Relaxed point defects in YMgKGe2Se6 (P312)

Each is one defect in a periodic cell, named by the atoms that it adds and removes. Nearby atoms may have rearranged, and its site needn't be the most stable one. Unless it was free, the lattice is the bulk crystal's, which may come from another functional.

Se in place of one K atom (Ge10K4Mg5Se31Y5, charge -2, atomic moments summing to 0.6 μB), loosely relaxed in r2SCAN+rVV10:
55
Lattice="-3.3667 -5.8313 8.5079 -10.1001 5.8313 0 -10.1001 -5.8313 -8.5079" pbc="T T T"
Se -17.942 0.091 -6.082
Se -11.309 -3.871 -5.963
Se -14.555 -2.011 -6.022
Ge -13.477 0.035 -5.495
Ge -10.1 -5.827 -5.374
Mg -6.719 -3.821 -4.37
Y -16.855 -1.915 -4.279
Y -10.067 -1.94 -4.291
Y -13.443 -7.755 -4.183
Mg -20.121 -3.881 -4.17
Mg -13.459 -3.879 -4.245
Ge -16.846 -5.818 -3.053
Ge -13.458 0.02 -3.121
Ge -10.047 -5.857 -2.992
Se -8.843 -3.833 -2.559
Se -15.759 0.097 -2.555
Se -15.74 -7.839 -2.474
Se -12.398 -5.757 -2.489
Se -15.626 -3.855 -2.526
Se -19.038 -2.055 -2.451
Se -12.342 -1.974 -2.498
Se -5.621 -1.986 -2.525
Se -9.023 0.081 -2.49
Se -12.274 1.984 -2.526
Se -12.264 -9.757 -2.411
Se -19.101 -5.758 -2.415
K -16.722 -9.741 0.01
Se -21.833 -4.806 -0.015
K -13.453 -3.883 -0.024
K -6.717 -3.886 -0.026
K -10.086 2.065 0
Se -11.187 -7.791 2.394
Se -18.045 -3.86 2.39
Se -14.53 -5.758 2.47
Se -7.812 -5.733 2.492
Se -11.266 -3.814 2.485
Se -4.557 -3.827 2.511
Se -14.561 -1.987 2.451
Se -7.819 -2.002 2.488
Se -4.421 0.045 2.496
Se -11.133 0.102 2.523
Se -7.905 1.949 2.465
Se -11.19 3.801 2.573
Ge -10.121 -5.813 3.046
Ge -13.45 0.032 3.049
Ge -6.709 0.002 3.084
Mg -13.456 -3.862 4.216
Y -16.848 -1.957 4.174
Mg -6.728 -3.88 4.265
Y -10.068 -1.89 4.288
Ge -10.099 -5.802 5.417
Ge -13.471 -0.008 5.422
Se -5.665 -5.81 5.99
Se -8.896 -3.864 6.04
Se -12.37 -2.027 5.963

Se in place of one Y atom (Ge10K5Mg5Se31Y4, charge -1), relaxed in r2SCAN+rVV10:
55
Lattice="-3.3667 -5.8313 8.5079 -10.1001 5.8313 0 -10.1001 -5.8313 -8.5079" pbc="T T T"
Se -14.597 -1.971 -6.082
Se -11.232 -3.754 -5.963
Se -17.923 0.09 -5.932
Ge -10.083 -5.735 -5.278
Se -10.106 -2.008 -4.364
Mg -13.441 -3.855 -4.301
Y -16.815 -1.941 -4.257
Y -13.424 -7.724 -4.141
Mg -6.856 -3.907 -4.031
Ge -13.341 -0.052 -3.277
Ge -16.831 -5.838 -3.081
Ge -10.013 -5.828 -2.895
Se -12.157 -2.034 -2.712
Se -9.146 -0.059 -2.64
Se -12.226 1.923 -2.6
Se -12.285 -9.746 -2.458
Se -15.768 -7.856 -2.477
Se -19.125 -5.822 -2.515
Se -15.612 -3.893 -2.513
Se -19.121 -2.14 -2.548
Se -15.572 -0.062 -2.486
Se -12.348 -5.761 -2.403
Se -5.641 -1.987 -2.419
Se -8.687 -4.19 -2.011
K -13.303 -3.552 -0.142
K -20.215 -3.922 0.011
K -10.097 1.941 -0.041
K -3.412 1.965 -0.002
K -6.409 -4.051 0.089
Se -14.763 -5.399 1.939
Se -11.303 -3.911 2.439
Se -14.608 -1.931 2.414
Se -7.859 -5.791 2.499
Se -7.832 -2.018 2.453
Se -4.421 0.041 2.505
Se -11.209 0.078 2.476
Se -7.909 1.945 2.454
Se -11.2 3.941 2.541
Se -11.289 -7.911 2.568
Se -18.247 -3.843 2.611
Se -4.53 -3.791 2.593
Ge -16.827 -5.74 2.859
Ge -10.161 -5.89 3.059
Ge -13.503 0.03 3.085
Ge -6.73 -0.013 3.056
Mg -13.551 -4.039 4.028
Y -16.873 -1.97 4.234
Y -10.132 -1.965 4.206
Mg -10.111 1.939 4.222
Mg -6.773 -3.895 4.271
Ge -10.191 -5.883 5.424
Ge -13.491 -0.025 5.447
Se -5.686 -5.802 6.032
Se -9.018 -3.9 6.013
Se -12.394 -2.051 5.957

Se in place of one Y atom (Ge10K5Mg5Se31Y4, charge -3), loosely relaxed in r2SCAN+rVV10:
55
Lattice="-3.3667 -5.8313 8.5079 -10.1001 5.8313 0 -10.1001 -5.8313 -8.5079" pbc="T T T"
Se -11.49 -4.216 -6.595
Se -17.946 -0.026 -6.25
Se -14.464 -1.919 -5.849
Ge -10.151 -5.825 -5.693
Ge -13.37 -0.022 -4.767
Mg -13.257 -3.859 -4.451
Mg -6.738 -3.862 -4.409
Y -16.817 -1.873 -4.301
Se -10.15 -2.181 -4.081
Ge -10.092 -5.79 -3.301
Ge -16.804 -5.773 -3.128
Se -12.368 -5.814 -2.642
Se -8.893 -3.851 -2.643
Se -12.068 -2.246 -2.626
Se -19.176 -1.994 -2.626
Se -16.099 0.153 -2.644
Se -12.277 -9.651 -2.526
Se -15.716 -7.789 -2.534
Se -19.102 -5.762 -2.526
Se -15.605 -3.841 -2.521
Se -12.17 2.15 -2.456
Se -5.629 -1.971 -2.441
Ge -13.489 -0.041 -2.24
Se -8.828 0.36 -2.077
K -6.814 -3.925 -0.048
K -20.022 -3.825 0.003
K -10.156 2.172 0.031
K -13.47 -4.143 0.052
Se -11.197 -7.868 2.404
Se -4.57 -3.897 2.402
Se -7.859 -1.991 2.441
Se -11.19 0.039 2.433
Se -4.479 0.055 2.376
Se -7.938 1.964 2.441
Se -7.839 -5.807 2.512
Se -11.301 -3.913 2.531
Se -14.553 -2.04 2.48
Se -11.217 3.72 2.512
Se -17.893 -3.972 2.669
Se -14.501 -5.9 2.852
Ge -13.482 -0.029 3.038
Ge -6.747 0.016 3.007
Ge -10.148 -5.916 3.117
Mg -6.726 -3.894 4.157
Y -10.131 -1.94 4.214
Y -3.395 -1.935 4.161
Mg -10.107 1.944 4.216
Y -16.812 -1.962 4.324
Mg -13.429 -4.038 4.437
Ge -13.469 0.062 5.415
Ge -10.138 -5.807 5.504
Se -8.824 -3.835 5.846
Se -5.65 -5.65 5.998
Se -12.317 -1.896 6.042
K -7.063 -3.659 8.442

Se in place of one Y atom (Ge10K5Mg5Se31Y4, charge -2, atomic moments summing to 0.7 μB), loosely relaxed in r2SCAN+rVV10:
55
Lattice="-3.3667 -5.8313 8.5079 -10.1001 5.8313 0 -10.1001 -5.8313 -8.5079" pbc="T T T"
Se -11.36 -4.022 -6.382
Se -17.934 -0.01 -6.222
Se -14.492 -1.934 -5.873
Ge -10.125 -5.826 -5.652
Ge -13.42 -0.029 -4.809
Mg -13.371 -3.914 -4.44
Mg -6.746 -3.827 -4.405
Y -16.823 -1.868 -4.293
Se -10.247 -2.101 -4.06
Ge -10.1 -5.809 -3.27
Ge -16.798 -5.775 -3.122
Se -12.376 -5.825 -2.627
Se -8.904 -3.854 -2.644
Se -12.12 -2.263 -2.645
Se -19.168 -2 -2.61
Se -16.088 0.183 -2.62
Se -12.258 -9.681 -2.538
Se -15.714 -7.793 -2.536
Se -19.092 -5.744 -2.535
Se -15.592 -3.835 -2.53
Se -5.631 -1.971 -2.456
Se -12.185 2.134 -2.457
Ge -13.523 -0.014 -2.296
Se -8.911 0.203 -2.248
K -17.021 -9.557 -0.044
K -6.817 -3.895 -0.032
K -20.033 -3.816 0.013
K -10.108 2.073 0.003
K -13.487 -4.189 0.07
Se -11.21 -7.836 2.42
Se -4.565 -3.911 2.416
Se -11.181 0.042 2.439
Se -4.463 0.032 2.385
Se -7.916 1.973 2.434
Se -11.226 3.769 2.441
Se -7.819 -5.787 2.513
Se -11.286 -3.89 2.515
Se -14.55 -2.05 2.475
Se -7.84 -1.985 2.456
Se -17.902 -3.964 2.653
Se -14.535 -5.902 2.84
Ge -13.474 -0.039 3.035
Ge -6.735 0.024 3.015
Ge -10.128 -5.889 3.094
Mg -6.729 -3.892 4.195
Y -3.377 -1.966 4.169
Y -10.109 -1.934 4.219
Mg -10.102 1.954 4.187
Y -16.816 -1.956 4.315
Mg -13.437 -3.973 4.376
Ge -13.462 0.034 5.411
Ge -10.117 -5.806 5.473
Se -8.861 -3.829 5.923
Se -5.637 -5.673 6.011
Se -12.316 -1.933 6.03

Se in place of one Mg atom (Ge10K5Mg4Se31Y5, charge +2), relaxed in r2SCAN+rVV10:
55
Lattice="-3.3667 -5.8313 8.5079 -10.1001 5.8313 0 -10.1001 -5.8313 -8.5079" pbc="T T T"
Se -11.287 -3.859 -6.027
Se -14.612 -2.009 -6.046
Se -17.887 0.072 -5.967
Ge -10.131 -5.815 -5.428
Ge -13.521 -0.031 -5.441
Mg -13.496 -3.92 -4.272
Se -6.755 -3.885 -4.252
Y -10.215 -1.888 -4.255
Y -13.458 -7.78 -4.246
Y -16.854 -2.067 -4.244
Ge -16.836 -5.861 -3.06
Ge -10.089 -5.87 -3.067
Ge -13.476 0.051 -3.077
Se -12.278 -9.714 -2.483
Se -15.711 -7.845 -2.47
Se -19.118 -5.819 -2.468
Se -12.355 -5.75 -2.465
Se -15.637 -3.9 -2.463
Se -8.886 -3.845 -2.53
Se -5.653 -2.061 -2.534
Se -12.446 -1.987 -2.475
Se -9.049 0.023 -2.474
Se -15.819 0.08 -2.53
Se -12.314 1.983 -2.458
Se -19.08 -2.007 -2.447
K -16.825 -9.717 0
K -20.228 -3.929 -0.038
K -13.459 -3.884 0.002
K -6.718 -3.865 0.047
K -10.112 1.918 0.007
Se -11.225 -7.892 2.533
Se -7.814 -5.812 2.455
Se -14.607 -5.736 2.469
Se -11.307 -3.932 2.476
Se -4.53 -3.874 2.48
Se -18.087 -3.85 2.524
Se -14.551 -2.016 2.477
Se -7.837 -2.024 2.496
Se -11.17 0.017 2.483
Se -4.444 0.039 2.482
Se -7.944 1.925 2.483
Se -11.159 3.827 2.481
Ge -10.075 -5.84 3.073
Ge -13.452 0.004 3.071
Ge -6.729 -0.023 3.079
Mg -6.706 -3.87 4.249
Y -16.753 -1.883 4.248
Mg -13.464 -3.861 4.28
Y -10.1 -1.965 4.261
Mg -10.111 1.892 4.27
Ge -10.145 -5.833 5.435
Ge -13.453 -0.013 5.441
Se -5.65 -5.766 6.03
Se -8.909 -3.933 6.04
Se -12.365 -2.022 6.037

Se in place of one Mg atom (Ge10K5Mg4Se31Y5, charge -2), loosely relaxed in r2SCAN+rVV10:
55
Lattice="-3.3667 -5.8313 8.5079 -10.1001 5.8313 0 -10.1001 -5.8313 -8.5079" pbc="T T T"
Se -18.224 -0.538 -6.676
Se -11.302 -3.912 -6.074
Se -14.572 -1.973 -5.968
Ge -10.082 -5.866 -5.532
Ge -13.397 0.008 -5.358
Y -9.757 -2.132 -4.433
Mg -20.162 -3.849 -4.263
Y -16.86 -1.476 -4.281
Mg -13.49 -3.826 -4.23
Se -7.687 -4.046 -3.978
Ge -10.212 -5.955 -3.1
Ge -16.818 -5.772 -3.056
Ge -13.337 -0.118 -2.979
Se -12.085 -2.097 -2.611
Se -12.483 -5.833 -2.481
Se -19.121 -5.743 -2.492
Se -15.724 -3.753 -2.533
Se -19.065 -2.026 -2.488
Se -8.991 -0.034 -2.542
Se -12.201 1.914 -2.457
Se -12.267 -9.705 -2.421
Se -15.809 -7.827 -2.417
Se -5.396 -1.685 -2.162
Se -9.167 -4.017 -2.131
Se -15.425 -0.375 -2.004
K -6.559 -3.886 -0.063
K -13.542 -3.757 -0.028
K -3.511 1.89 -0.004
K -20.136 -3.982 0.095
K -9.962 2.103 0.055
Se -11.335 -7.419 1.83
Se -7.814 -1.981 2.442
Se -14.484 -5.852 2.503
Se -7.759 -5.784 2.479
Se -17.969 -3.922 2.511
Se -4.598 -3.898 2.535
Se -11.25 -3.777 2.493
Se -4.444 0.047 2.539
Se -11.2 0.107 2.461
Se -14.599 -2.006 2.551
Se -7.833 2.043 2.553
Se -11.342 3.791 2.608
Ge -10.094 -5.82 2.94
Ge -13.476 -0.009 3.111
Ge -6.744 0.029 3.093
Mg -13.447 -3.95 4.239
Y -10.083 -1.875 4.208
Mg -6.776 -3.918 4.259
Y -16.924 -2.021 4.323
Y -3.46 -1.98 4.333
Ge -10.073 -5.865 5.358
Ge -13.453 0.013 5.478
Se -8.957 -3.83 5.909
Se -5.636 -5.813 6.049
Se -12.327 -1.999 6

Se in place of one Mg atom (Ge10K5Mg4Se31Y5, charge -4), loosely relaxed in r2SCAN+rVV10:
55
Lattice="-3.3667 -5.8313 8.5079 -10.1001 5.8313 0 -10.1001 -5.8313 -8.5079" pbc="T T T"
Se -18.479 -0.886 -6.964
Se -11.258 -3.852 -5.988
Se -14.548 -1.942 -5.999
Ge -9.814 -5.662 -5.383
Ge -13.294 0.015 -5.445
Se -7.662 -4.456 -4.573
Y -16.971 -1.419 -4.431
Mg -13.462 -3.841 -4.198
Mg -20.211 -3.74 -4.229
Y -9.622 -2.337 -4.176
Ge -13.387 -0.071 -3.064
Ge -10.225 -5.847 -2.968
Ge -16.804 -5.732 -3.043
Se -12.119 -1.998 -2.557
Se -12.595 -5.903 -2.547
Se -15.701 -3.711 -2.541
Se -19.085 -1.996 -2.466
Se -8.95 -0.009 -2.463
Se -12.223 1.957 -2.512
Se -12.302 -9.719 -2.354
Se -15.851 -7.837 -2.427
Se -19.11 -5.661 -2.442
Se -5.477 -1.83 -2.34
Se -15.508 -0.288 -2.158
Se -9.699 -3.962 -1.673
K -6.811 -3.937 -0.218
K -13.252 -3.957 -0.026
K -3.387 1.903 0.047
K -10.143 2.302 0.13
K -20.246 -4.105 0.406
Se -11.35 -7.36 1.958
Se -17.522 -3.846 2.138
Se -7.778 -5.747 2.492
Se -4.639 -3.944 2.467
Se -14.525 -1.994 2.498
Se -7.804 -1.995 2.492
Se -4.443 0.033 2.505
Se -11.143 0.137 2.505
Se -7.845 2.016 2.481
Se -14.349 -5.978 2.608
Se -11.211 -3.684 2.58
Se -1.268 -1.982 2.746
Ge -10.099 -5.748 2.992
Ge -13.438 0.006 3.088
Ge -6.728 0.038 3.097
Mg -13.423 -3.984 4.239
Y -16.896 -2.039 4.21
Mg -6.767 -3.898 4.267
Y -3.472 -2.025 4.28
Y -10.035 -1.807 4.298
Ge -10.054 -5.826 5.394
Ge -13.444 0.015 5.464
Se -5.643 -5.831 6.009
Se -8.916 -3.813 5.987
Se -12.335 -2.009 5.998

Se in place of one Mg atom (Ge10K5Mg4Se31Y5, charge +1, atomic moments summing to 0.7 μB), relaxed in r2SCAN+rVV10:
55
Lattice="-3.3667 -5.8313 8.5079 -10.1001 5.8313 0 -10.1001 -5.8313 -8.5079" pbc="T T T"
Se -11.287 -3.914 -6.085
Se -14.616 -2.018 -5.961
Se -17.906 0.032 -5.935
Ge -10.144 -5.855 -5.424
Ge -13.552 -0.021 -5.334
Y -10.07 -1.903 -4.465
Y -13.467 -7.792 -4.226
Mg -20.187 -3.915 -4.198
Mg -13.456 -3.899 -4.234
Se -6.857 -3.938 -4.225
Y -16.793 -1.969 -4.09
Ge -10.127 -5.872 -3.059
Ge -16.82 -5.88 -3.035
Ge -13.418 -0.042 -2.959
Se -5.716 -2.074 -2.597
Se -12.22 -2.044 -2.559
Se -9.056 0.013 -2.581
Se -12.282 -9.721 -2.452
Se -15.739 -7.896 -2.477
Se -8.931 -3.847 -2.55
Se -12.291 1.968 -2.457
Se -19.103 -5.805 -2.433
Se -12.39 -5.777 -2.445
Se -15.63 -3.942 -2.409
Se -19.097 -1.984 -2.395
Se -15.583 -0.261 -2.088
K -20.209 -3.944 0.012
K -6.706 -3.855 0.006
K -13.418 -3.806 -0.002
K -10.027 1.882 0.006
K -3.449 1.944 -0.001
Se -11.398 -7.545 2.028
Se -7.813 -5.8 2.424
Se -14.677 -5.712 2.449
Se -4.538 -3.86 2.48
Se -11.281 -3.771 2.47
Se -14.578 -1.986 2.483
Se -7.839 -1.98 2.481
Se -4.431 0.049 2.523
Se -11.171 0.06 2.514
Se -11.172 3.782 2.504
Se -18.149 -3.886 2.591
Se -7.9 1.986 2.583
Ge -10.127 -5.784 2.899
Ge -13.462 0.019 3.082
Ge -6.72 0.002 3.107
Mg -13.479 -3.853 4.245
Mg -6.732 -3.892 4.206
Y -16.808 -1.922 4.246
Y -10.086 -1.926 4.285
Ge -10.17 -5.861 5.277
Ge -13.471 -0.008 5.451
Se -5.673 -5.779 6.016
Se -8.928 -3.977 5.958
Se -12.37 -2.013 6.033

Se in place of one Mg atom (Ge10K5Mg4Se31Y5, charge -1, atomic moments summing to 0.6 μB), loosely relaxed in r2SCAN+rVV10:
55
Lattice="-3.3667 -5.8313 8.5079 -10.1001 5.8313 0 -10.1001 -5.8313 -8.5079" pbc="T T T"
Se -18.084 -0.311 -6.327
Se -11.274 -3.943 -6.109
Se -14.597 -2.005 -5.944
Ge -10.163 -5.922 -5.503
Ge -13.473 -0.006 -5.331
Y -9.751 -2.065 -4.555
Mg -20.173 -3.866 -4.217
Mg -13.456 -3.843 -4.225
Y -16.755 -1.639 -4.08
Se -7.416 -4.032 -4.007
Ge -10.215 -5.937 -3.099
Ge -16.83 -5.804 -3.038
Ge -13.317 -0.127 -2.955
Se -12.027 -2.094 -2.665
Se -9.009 -0.038 -2.606
Se -15.804 -7.862 -2.457
Se -12.467 -5.82 -2.467
Se -12.213 1.929 -2.479
Se -12.294 -9.715 -2.429
Se -19.12 -5.731 -2.429
Se -15.686 -3.834 -2.441
Se -19.097 -1.987 -2.423
Se -9.135 -3.917 -2.317
Se -5.547 -1.849 -2.345
Se -15.338 -0.477 -1.853
K -6.604 -3.922 -0.067
K -13.41 -3.742 -0.023
K -9.957 1.915 0.017
K -3.497 1.918 -0.002
K -20.177 -3.891 0.104
Se -11.443 -7.262 1.69
Se -7.784 -5.778 2.443
Se -14.583 -5.818 2.451
Se -4.582 -3.888 2.504
Se -11.236 -3.696 2.514
Se -14.598 -2.003 2.51
Se -7.837 -1.937 2.451
Se -11.193 0.098 2.502
Se -4.439 0.059 2.548
Se -11.313 3.737 2.541
Se -18.125 -3.945 2.614
Se -7.851 2.077 2.622
Ge -10.122 -5.769 2.869
Ge -13.481 -0.005 3.099
Ge -6.739 0.051 3.107
Mg -13.46 -3.93 4.207
Mg -6.777 -3.905 4.216
Y -16.89 -2.008 4.269
Y -3.45 -1.984 4.308
Y -10.076 -1.856 4.284
Ge -10.107 -5.871 5.279
Ge -13.475 -0.007 5.469
Se -8.95 -3.894 5.913
Se -5.669 -5.8 6.02
Se -12.354 -2.005 6.033

Se in place of one Mg atom (Ge10K5Mg4Se31Y5, charge -3, atomic moments summing to 0.6 μB), loosely relaxed in r2SCAN+rVV10:
55
Lattice="-3.3667 -5.8313 8.5079 -10.1001 5.8313 0 -10.1001 -5.8313 -8.5079" pbc="T T T"
Se -18.337 -0.6 -6.754
Se -11.294 -3.893 -6.032
Se -14.593 -1.944 -5.961
Ge -10.115 -5.865 -5.46
Ge -13.336 0.002 -5.406
Se -7.631 -4.408 -4.257
Mg -20.188 -3.798 -4.261
Y -9.65 -2.299 -4.281
Y -16.923 -1.402 -4.28
Mg -13.488 -3.817 -4.193
Ge -10.183 -5.851 -3.029
Ge -16.83 -5.739 -3.048
Ge -13.348 -0.093 -3.019
Se -12.083 -2.042 -2.584
Se -12.54 -5.858 -2.525
Se -19.139 -5.699 -2.482
Se -15.734 -3.725 -2.508
Se -19.119 -2.006 -2.476
Se -8.957 -0.034 -2.508
Se -12.197 1.941 -2.493
Se -12.282 -9.701 -2.409
Se -15.847 -7.827 -2.434
Se -5.432 -1.771 -2.262
Se -15.413 -0.384 -1.998
Se -9.457 -3.964 -1.839
K -6.672 -3.924 -0.156
K -13.438 -3.867 -0.028
K -3.478 1.91 0.026
K -10.002 2.161 0.06
K -20.14 -3.983 0.199
Se -11.337 -7.425 1.926
Se -17.639 -3.863 2.255
Se -7.77 -5.762 2.48
Se -4.62 -3.902 2.497
Se -11.23 -3.744 2.53
Se -14.556 -1.985 2.513
Se -7.814 -1.961 2.454
Se -11.169 0.128 2.466
Se -4.451 0.062 2.536
Se -7.843 2.07 2.538
Se -14.404 -5.975 2.568
Se -11.401 3.783 2.61
Ge -10.094 -5.795 2.971
Ge -13.455 0.013 3.085
Ge -6.746 0.06 3.096
Mg -13.429 -3.993 4.221
Mg -6.775 -3.894 4.249
Y -10.068 -1.84 4.235
Y -16.896 -2.028 4.258
Y -3.486 -1.984 4.32
Ge -10.052 -5.848 5.378
Ge -13.443 0.021 5.457
Se -8.942 -3.81 5.937
Se -5.63 -5.807 6.02
Se -12.327 -1.997 5.988

Se in place of one Ge atom (Ge9K5Mg5Se31Y5, charge -2), relaxed in r2SCAN+rVV10:
55
Lattice="-3.3667 -5.8313 8.5079 -10.1001 5.8313 0 -10.1001 -5.8313 -8.5079" pbc="T T T"
Se -10.298 -6.017 -6.283
Se -11.482 -3.8 -6.137
Se -14.569 -2.019 -6.017
Se -17.712 0.235 -5.933
Ge -13.404 -0.061 -5.415
Mg -13.525 -3.901 -4.25
Y -16.912 -1.835 -4.309
Y -13.447 -7.709 -4.24
Y -10.023 -2.322 -4.152
Mg -6.702 -3.861 -4.034
Ge -10.061 -5.43 -3.612
Ge -16.867 -5.785 -3.104
Ge -13.426 -0.067 -3.046
Se -19.263 -1.799 -2.825
Se -12.415 -5.744 -2.651
Se -9.042 0.023 -2.558
Se -12.287 -9.698 -2.473
Se -15.8 -7.821 -2.523
Se -19.168 -5.711 -2.547
Se -15.725 -3.825 -2.494
Se -12.274 1.933 -2.486
Se -12.344 -2.065 -2.426
Se -5.481 -1.886 -2.417
Se -15.693 0.002 -2.408
Se -8.635 -3.667 -2.177
K -20.056 -3.721 -0.056
K -10.061 1.801 -0.063
K -13.477 -4.091 -0.036
K -6.517 -3.844 0.061
Se -11.541 3.485 2.247
Se -4.51 0.035 2.418
Se -7.943 1.991 2.414
Se -11.132 -7.883 2.525
Se -7.806 -5.772 2.499
Se -17.924 -3.902 2.529
Se -11.279 -3.885 2.473
Se -14.551 -2.036 2.469
Se -7.882 -1.99 2.47
Se -11.215 -0.009 2.458
Se -14.472 -5.914 2.572
Se -4.619 -3.917 2.584
Ge -6.778 0.026 3.033
Ge -10.1 -5.848 3.076
Ge -13.485 -0.025 3.098
Mg -10.159 2.026 4.147
Mg -13.462 -3.967 4.233
Y -16.796 -1.952 4.247
Mg -6.77 -3.886 4.28
Y -10.13 -1.935 4.254
Ge -10.115 -5.832 5.443
Ge -13.462 0.005 5.469
Se -8.964 -3.845 6.024
Se -12.382 -2.026 6.03
Se -5.648 -5.793 6.053
K -6.815 -3.855 8.462

Se in place of one Ge atom (Ge9K5Mg5Se31Y5, charge -4), loosely relaxed in r2SCAN+rVV10:
55
Lattice="-3.3667 -5.8313 8.5079 -10.1001 5.8313 0 -10.1001 -5.8313 -8.5079" pbc="T T T"
Se -11.399 -6.431 -6.329
Se -14.578 -1.977 -5.979
Se -11.323 -3.59 -5.834
Se -17.872 0.178 -5.806
Ge -13.448 -0.016 -5.352
Y -13.246 -7.619 -4.467
Mg -13.399 -3.866 -4.232
Mg -6.779 -3.901 -4.153
Y -16.952 -1.809 -4.241
Ge -10.032 -5.596 -4.09
Mg -20.072 -3.877 -4.147
Y -10.058 -1.997 -4.117
Ge -16.751 -5.809 -3.137
Ge -13.448 0.013 -2.971
Se -12.422 -5.725 -2.679
Se -19.19 -1.95 -2.687
Se -15.654 -7.832 -2.611
Se -12.275 -9.682 -2.455
Se -19.059 -5.838 -2.497
Se -15.661 -3.829 -2.504
Se -8.783 -3.708 -2.452
Se -8.965 0.179 -2.515
Se -5.535 -1.908 -2.409
Se -15.713 0.076 -2.354
Se -12.263 2.012 -2.438
Se -12.323 -1.924 -2.292
K -13.408 -4.121 -0.089
K -9.908 1.849 -0.08
K -20.141 -3.905 0.026
K -6.804 -3.817 -0.005
K -16.537 -9.633 0.075
Se -4.503 0.028 2.272
Se -11.262 -0.268 2.36
Se -11.4 2.824 2.358
Se -11.177 -7.82 2.489
Se -7.8 -5.746 2.518
Se -11.255 -3.87 2.475
Se -4.688 -3.928 2.491
Se -14.612 -2.026 2.486
Se -7.889 -1.97 2.487
Se -7.928 1.989 2.465
Se -14.519 -5.706 2.593
Se -17.959 -3.853 2.566
Ge -13.513 -0.008 3.038
Ge -6.721 0.051 2.994
Ge -10.098 -5.84 3.071
Mg -13.474 -3.841 4.245
Mg -6.714 -3.846 4.279
Y -10.094 -1.952 4.272
Y -16.826 -1.925 4.283
Ge -10.048 -5.79 5.444
Ge -13.448 0.072 5.417
Se -5.635 -5.763 6.035
Se -12.376 -1.97 5.994
Se -8.869 -3.838 6.068

Se in place of one Ge atom (Ge9K5Mg5Se31Y5, charge +1, atomic moments summing to 0.7 μB), relaxed in r2SCAN+rVV10:
55
Lattice="-3.3667 -5.8313 8.5079 -10.1001 5.8313 0 -10.1001 -5.8313 -8.5079" pbc="T T T"
Se -11.434 -3.752 -5.967
Se -14.532 -2.018 -6.035
Se -17.712 0.105 -5.964
Se -10.101 -5.833 -5.675
Ge -13.46 0.002 -5.424
Y -10.099 -1.854 -4.25
Mg -13.522 -3.871 -4.19
Mg -6.671 -3.84 -4.207
Y -16.763 -1.982 -4.231
Ge -10.099 -5.823 -3.169
Ge -13.459 0.013 -3.051
Ge -16.855 -5.843 -3.048
Se -12.351 -5.779 -2.583
Se -8.926 -3.898 -2.604
Se -19.122 -1.975 -2.608
Se -12.301 -9.719 -2.451
Se -19.139 -5.791 -2.454
Se -12.356 -1.988 -2.469
Se -5.614 -1.988 -2.478
Se -15.74 0.045 -2.46
Se -9.003 0.055 -2.469
Se -12.272 1.969 -2.495
Se -15.764 -7.844 -2.43
Se -15.665 -3.892 -2.418
K -13.417 -3.882 -0.007
K -6.747 -3.871 -0.013
K -20.179 -3.812 -0.026
K -10.071 1.931 -0.017
K -3.428 1.867 -0.015
Se -11.198 -7.836 2.498
Se -14.552 -5.762 2.459
Se -7.812 -5.785 2.463
Se -18.031 -3.894 2.466
Se -11.287 -3.873 2.485
Se -4.55 -3.875 2.465
Se -14.563 -2.004 2.463
Se -7.834 -2.002 2.486
Se -11.183 0.064 2.475
Se -4.452 0.054 2.541
Se -7.925 1.96 2.515
Se -11.267 3.672 2.544
Ge -10.095 -5.826 3.062
Ge -13.472 -0.002 3.066
Ge -6.745 -0.003 3.09
Mg -13.463 -3.868 4.248
Mg -6.754 -3.897 4.246
Y -16.824 -1.941 4.23
Y -10.105 -1.945 4.25
Y -3.456 -1.99 4.303
Mg -10.108 1.871 4.294
Ge -10.088 -5.819 5.428
Ge -13.473 -0.007 5.435
Se -5.662 -5.787 6.003
Se -8.916 -3.863 6.016
Se -12.367 -2.007 6.017

Se in place of one Ge atom (Ge9K5Mg5Se31Y5, charge -1, atomic moments summing to 0.7 μB), relaxed in r2SCAN+rVV10:
55
Lattice="-3.3667 -5.8313 8.5079 -10.1001 5.8313 0 -10.1001 -5.8313 -8.5079" pbc="T T T"
Se -10.075 -5.843 -6.128
Se -17.614 0.073 -6.056
Se -11.446 -3.684 -5.998
Se -14.544 -1.999 -6.007
Ge -13.448 0.001 -5.412
Y -13.475 -7.768 -4.252
Mg -6.71 -3.891 -4.261
Y -10.098 -1.961 -4.254
Y -16.846 -1.937 -4.265
Mg -13.48 -3.888 -4.223
Ge -10.119 -5.826 -3.449
Ge -16.839 -5.836 -3.095
Ge -13.46 -0.002 -3.04
Se -12.436 -5.769 -2.589
Se -8.862 -3.871 -2.619
Se -19.114 -2.031 -2.626
Se -15.773 -7.863 -2.509
Se -19.128 -5.81 -2.499
Se -15.663 -3.883 -2.483
Se -5.622 -1.985 -2.483
Se -15.737 0.038 -2.451
Se -9.028 0.078 -2.494
Se -12.292 1.975 -2.47
Se -12.297 -9.711 -2.446
Se -12.345 -1.983 -2.431
K -16.853 -9.696 -0.004
K -13.443 -3.939 -0.031
K -6.809 -3.884 -0.04
K -20.101 -3.817 -0.046
K -10.115 1.923 -0.005
Se -11.202 -7.835 2.444
Se -4.462 0.036 2.448
Se -7.917 1.946 2.447
Se -7.823 -5.784 2.482
Se -14.532 -5.736 2.508
Se -17.965 -3.852 2.496
Se -11.287 -3.875 2.474
Se -4.605 -3.894 2.472
Se -14.574 -2.006 2.486
Se -7.86 -2.007 2.472
Se -11.203 0.007 2.478
Se -11.317 3.589 2.494
Ge -6.738 -0.004 3.042
Ge -10.116 -5.844 3.053
Ge -13.49 0.007 3.07
Mg -6.753 -3.888 4.239
Y -10.116 -1.95 4.25
Mg -13.479 -3.873 4.257
Y -16.828 -1.931 4.265
Mg -10.106 1.93 4.255
Ge -10.116 -5.83 5.422
Ge -13.472 0.018 5.442
Se -5.662 -5.773 6.03
Se -8.927 -3.879 6.011
Se -12.382 -2.001 6.017
